Relaxed surfaces of ScO2H (Pnma)

Miller indices refer to the conventional cell with roughly a = 10.3 Å, b = 3.2 Å, c = 4.7 Å. A slab's termination, or an adsorbate's site, needn't be the most stable one. Unless it was free, the lattice is the bulk crystal's, which may come from another functional.

A (111) slab (16 H, 32 O and 16 Sc atoms), relaxed in r2SCAN+rVV10:
64
Lattice="5.7318 0 0 1.7923 10.6166 0 0 0 26.3696" pbc="T T F"
H 1.85 3.751 7.541
O 1.151 4.223 8.008
O 5.901 9.059 8.812
O 5.715 1.076 8.918
H 6.797 8.738 8.995
O 2.832 2.215 9.118
Sc 1.233 5.862 9.143
H 1.05 0.044 9.282
Sc 3.87 0.57 9.279
Sc 0.991 2.598 9.636
Sc 4.248 8.125 9.644
O 5.171 6.317 9.708
O 3.63 10.106 9.66
O 2.38 7.323 9.847
H 3.946 3.094 9.983
O 4.712 3.368 10.578
O 1.371 4.612 10.729
O 3.886 0.497 11.329
H 2.134 4.8 11.339
Sc 5.112 5.235 11.503
O 1.023 1.707 11.587
O 4.273 8.38 11.673
H 6.813 9.974 11.806
Sc 3.771 10.571 11.789
Sc 2.283 7.393 12.011
H 5.03 7.892 12.107
O 1.858 9.497 12.21
Sc 4.882 2.017 12.275
O 3.279 5.629 12.269
O 6.169 6.733 12.507
H 2.155 2.495 12.574
O 2.936 2.686 13.16
O 5.298 3.94 13.21
H 6.079 4.132 13.796
O 3.858 10.51 13.862
O 4.955 0.997 14.101
Sc 3.351 4.609 14.094
O 2.437 7.745 14.159
H 4.996 9.351 14.262
Sc 2.011 9.849 14.359
Sc 6.255 6.672 14.581
H 3.213 7.269 14.563
O 5.753 8.863 14.696
O 1.479 4.919 14.782
Sc 3.122 1.392 14.867
H 0.368 1.826 15.031
O 4.348 6.13 15.04
O 1.131 2.014 15.64
O 3.521 3.258 15.792
H 4.288 3.532 16.386
O 1.915 9.92 16.522
O 3.063 0.31 16.662
Sc 1.512 4.028 16.733
O 6.396 7.137 16.709
Sc 5.778 9.118 16.726
Sc 4.364 6.056 17.09
H 1.452 6.582 17.087
Sc 1.269 0.764 17.227
O 5.402 4.411 17.252
H 3.23 8.505 17.375
O 2.519 5.55 17.452
O 4.125 8.184 17.558
O 1.351 2.403 18.362
H 0.652 2.875 18.828

A (001) slab (12 H, 24 O and 12 Sc atoms), relaxed in r2SCAN+rVV10:
48
Lattice="3.2051 0 0 0 10.2787 0 0 0 30.4814" pbc="T T F"
H 2.404 9.722 7.413
O 0.801 1.734 7.824
O 2.404 9.437 8.334
Sc 2.404 1.633 8.857
H 0.801 5.699 9.734
Sc 0.801 9.019 9.684
O 2.404 3.164 10.244
O 0.801 0.592 10.332
O 0.801 5.735 10.694
O 2.404 8.242 10.661
H 0.801 0.951 11.252
Sc 0.801 3.614 11.342
Sc 2.404 6.626 11.938
H 2.404 9.424 12.18
O 0.801 2.004 12.627
O 2.404 4.583 12.604
O 0.801 7.167 13.065
O 2.404 9.692 13.118
H 2.404 4.288 13.536
Sc 2.404 1.5 13.766
Sc 0.801 8.773 14.341
H 0.801 5.995 14.544
O 0.801 0.574 15
O 2.404 3.117 15.002
O 0.801 5.713 15.481
O 2.404 8.256 15.48
H 0.801 0.856 15.938
Sc 0.801 3.633 16.141
Sc 2.404 6.639 16.716
H 2.404 9.427 16.945
O 0.801 2.028 17.416
O 2.404 4.552 17.363
O 0.801 7.144 17.854
O 2.404 9.723 17.878
H 2.404 4.284 18.301
Sc 2.404 1.487 18.544
Sc 0.801 8.754 19.139
H 0.801 6.09 19.23
O 0.801 0.596 19.787
O 2.404 3.103 19.82
O 0.801 5.731 20.149
O 2.404 8.303 20.238
H 0.801 0.56 20.748
Sc 0.801 3.88 20.797
Sc 2.404 6.773 21.624
O 2.404 4.298 22.148
O 0.801 6.873 22.657
H 2.404 4.583 23.068
